Relaxed surfaces of Ag2ZnSiTe4 (I-42m)

Miller indices refer to the conventional cell with roughly a = 6.0 Å, c = 12.6 Å. A slab's termination, or an adsorbate's site, needn't be the most stable one. Unless it was free, the lattice is the bulk crystal's, which may come from another functional.

A (001) slab (4 Ag, 2 Si, 8 Te and 2 Zn atoms), relaxed in r2SCAN+rVV10:
16
Lattice="5.9757 0 0 0 5.9757 0 0 0 27.1742" pbc="T T F"
Ag 0 2.988 8.251
Te 1.866 1.319 8.785
Te 4.11 4.657 8.785
Zn 0 0 10.256
Si 2.988 2.988 10.363
Te 4.539 1.631 11.845
Te 1.437 4.345 11.845
Ag 2.988 0 13.354
Ag 0 2.988 13.82
Te 1.551 1.357 15.329
Te 4.425 4.619 15.329
Si 0 0 16.811
Zn 2.988 2.988 16.918
Te 4.854 1.669 18.389
Te 1.122 4.307 18.389
Ag 2.988 0 18.923

A (101) slab (12 Ag, 6 Si, 24 Te and 6 Zn atoms), relaxed in r2SCAN+rVV10 with the first 22 atoms held:
48
Lattice="7.6583 0 0 -2.9955 11.0044 0 0 0 30.6383" pbc="T T F"
Te 1.234 4.276 11.829
Te 3.566 9.778 11.829
Zn 5.327 0.988 12.613
Zn 0 6.49 12.613
Te 2.878 0.335 13.396
Te 5.209 5.837 13.396
Ag 1.498 2.61 13.966
Ag 3.829 8.113 13.966
Te 6.561 2.156 14.65
Te 1.234 7.658 14.65
Si 5.327 4.233 15.319
Si 0 9.735 15.319
Te 2.976 3.675 15.988
Te -2.351 9.177 15.988
Ag 6.825 0.353 16.672
Ag 1.498 5.855 16.672
Te -1.097 5.264 17.242
Te 1.234 10.766 17.242
Zn 2.995 1.976 18.026
Zn 5.327 7.478 18.026
Te 0.546 1.323 18.809
Te 2.878 6.825 18.809
Te -0.316 4.772 7.722
Te 2.116 10.015 7.86
Te 1.184 1.442 8.761
Te 3.349 6.544 8.903
Ag -1.658 6.62 9.152
Ag 3.741 0.813 9.395
Zn 6.591 0.365 9.486
Si 0.029 3.501 9.731
Si 2.243 8.519 9.88
Te 5.333 2.699 10.617
Te -0.157 8.249 10.681
Ag -1.514 10.707 10.959
Ag 3.821 5.067 11.128
Ag 1.678 9.237 19.524
Ag -0.6 3.771 19.56
Te 4.359 3.114 19.948
Te -1.081 8.684 20.006
Si 2.978 5.115 20.749
Si -2.279 10.87 20.878
Ag -1.075 6.377 21.495
Ag 3.875 1.122 21.633
Zn 4.414 8.094 21.701
Te 3.033 10.274 21.668
Te 0.799 4.497 21.766
Te 4.213 5.844 22.849
Te 1.773 0.337 23.017

A (102) slab (10 Ag, 5 Si, 20 Te and 5 Zn atoms), relaxed in r2SCAN+rVV10:
40
Lattice="5.9757 0 0 0 17.4934 0 0 0 23.3793" pbc="T T F"
Te 4.289 8.974 6.534
Te 4.223 0.164 6.693
Te 4.668 4.735 7.333
Te 4.731 13.708 7.366
Zn 3.332 6.998 7.782
Ag 3.622 11.232 7.838
Ag 3.346 2.43 7.902
Si 3.551 15.765 8.079
Ag 5.426 9.152 8.995
Ag 5.352 0.267 9.209
Te 1.213 6.917 9.368
Si 5.936 4.708 9.489
Te 1.502 15.777 9.473
Te 1.216 2.485 9.553
Te 1.535 11.187 9.592
Zn 0.13 13.379 9.628
Te 4.386 4.809 11.546
Ag 2.865 7.14 11.501
Te 4.471 9.33 11.631
Zn 2.827 2.623 11.69
Si 2.95 11.369 11.69
Te 4.471 13.409 11.748
Te 4.386 0.436 11.833
Ag 2.865 15.599 11.879
Te 1.216 2.76 13.827
Zn 0.13 9.36 13.752
Te 1.535 11.552 13.787
Si 5.936 0.537 13.89
Te 1.502 6.962 13.906
Te 1.213 15.822 14.012
Ag 5.352 4.979 14.17
Ag 5.426 13.587 14.384
Si 3.551 6.974 15.3
Ag 3.346 2.815 15.477
Ag 3.622 11.507 15.542
Zn 3.332 15.741 15.597
Te 4.668 0.511 16.046
Te 4.731 9.031 16.013
Te 4.223 5.081 16.686
Te 4.289 13.765 16.845

A (101) slab (12 Ag, 6 Si, 24 Te and 6 Zn atoms), relaxed in r2SCAN+rVV10:
48
Lattice="5.9757 0 0 0 14.1028 0 0 0 30.6383" pbc="T T F"
Te 5.214 4.701 7.473
Te 1.717 12.245 7.88
Te 1.404 7.578 8.626
Ag 3.073 3.935 8.707
Te 4.003 0.991 9.129
Ag 0.572 10.063 9.125
Zn 0.148 13.682 9.276
Si 5.936 5.769 9.588
Si 3.049 12.866 9.934
Te 4.4 10.837 10.616
Te 1.372 3.906 10.695
Ag 2.607 8.663 10.8
Ag 5.849 1.642 11.1
Te 4.431 6.643 11.514
Te 1.418 13.524 11.833
Zn 2.989 4.697 12.616
Zn 5.899 11.452 12.72
Te 1.559 9.486 13.301
Te 4.522 2.624 13.356
Ag 5.878 7.287 13.714
Ag 2.907 0.508 13.944
Te 4.283 12.298 14.623
Te 1.454 5.282 14.752
Si 5.939 3.324 15.344
Si 2.951 10.234 15.294
Te 4.442 8.276 15.887
Te 1.296 1.26 16.015
Ag 5.895 13.05 16.695
Ag 2.89 6.271 16.924
Te 4.547 4.072 17.338
Te 1.534 10.934 17.282
Zn 2.911 2.106 17.919
Zn 0.001 8.861 18.022
Te 4.406 0.034 18.805
Te 1.443 6.915 19.124
Ag 2.861 11.916 19.538
Ag 5.594 4.895 19.838
Te 4.36 9.652 19.943
Te 1.412 2.721 20.022
Si 0.061 0.692 20.705
Si 2.949 7.789 21.051
Zn 3.136 13.978 21.362
Ag 3.56 3.495 21.513
Te 1.016 12.567 21.509
Ag 0.085 9.623 21.931
Te 4.392 5.98 22.012
Te 4.705 1.313 22.758
Te 2.226 8.857 23.165

A (102) slab (16 Ag, 8 Si, 32 Te and 8 Zn atoms), relaxed in r2SCAN+rVV10 with the first 20 atoms held:
64
Lattice="5.9757 0 0 0 17.4934 0 0 0 29.9248" pbc="T T F"
Te 4.419 9.311 11.723
Te 4.545 0.478 11.816
Te 1.557 11.472 13.746
Te 1.431 2.64 13.838
Si 0 0.581 13.871
Ag 0 4.955 13.871
Zn 0 9.328 13.871
Ag 0 13.701 13.871
Te 1.431 16.017 13.905
Te 1.557 7.184 13.997
Te 4.545 0.684 15.927
Te 4.419 9.345 16.019
Ag 2.988 2.913 16.053
Te 4.419 5.229 16.087
Si 2.988 7.287 16.053
Ag 2.988 11.66 16.053
Zn 2.988 16.034 16.053
Te 4.545 13.889 16.179
Te 1.557 7.39 18.109
Te 1.431 16.05 18.201
Te 4.387 8.889 6.565
Te 4.263 0.047 6.749
Te 4.635 13.547 7.242
Te 4.779 4.716 7.267
Zn 3.378 6.929 7.793
Ag 3.548 11.085 7.835
Ag 3.512 2.397 7.885
Si 3.413 15.575 7.903
Ag 5.365 9.053 9.101
Ag 5.547 0.418 9.179
Te 1.418 15.689 9.349
Si 0.033 4.72 9.445
Te 1.295 6.914 9.424
Te 1.372 2.551 9.531
Zn 0.053 13.318 9.536
Te 1.479 11.132 9.594
Te 4.517 4.786 11.522
Ag 2.923 7.016 11.6
Si 2.945 11.352 11.648
Te 4.392 13.445 11.626
Ag 2.934 15.747 11.639
Zn 2.966 2.624 11.669
Ag 5.911 0.852 18.325
Zn 5.954 5.244 18.256
Ag 5.922 9.615 18.286
Te 1.404 11.916 18.299
Si 5.933 14.01 18.276
Te 1.53 3.083 18.402
Te 4.467 14.229 20.331
Te 4.36 5.317 20.394
Zn 3.041 12.044 20.389
Te 4.283 0.954 20.5
Si 3.021 3.148 20.48
Te 4.406 9.673 20.576
Ag 2.559 7.451 20.745
Ag 2.377 16.309 20.824
Ag 0.524 5.472 22.04
Si 0.425 9.786 22.022
Zn 0.39 0.94 22.131
Ag 0.56 14.276 22.09
Te 1.791 3.152 22.658
Te 1.648 11.814 22.683
Te 1.275 7.821 23.175
Te 1.399 16.473 23.36
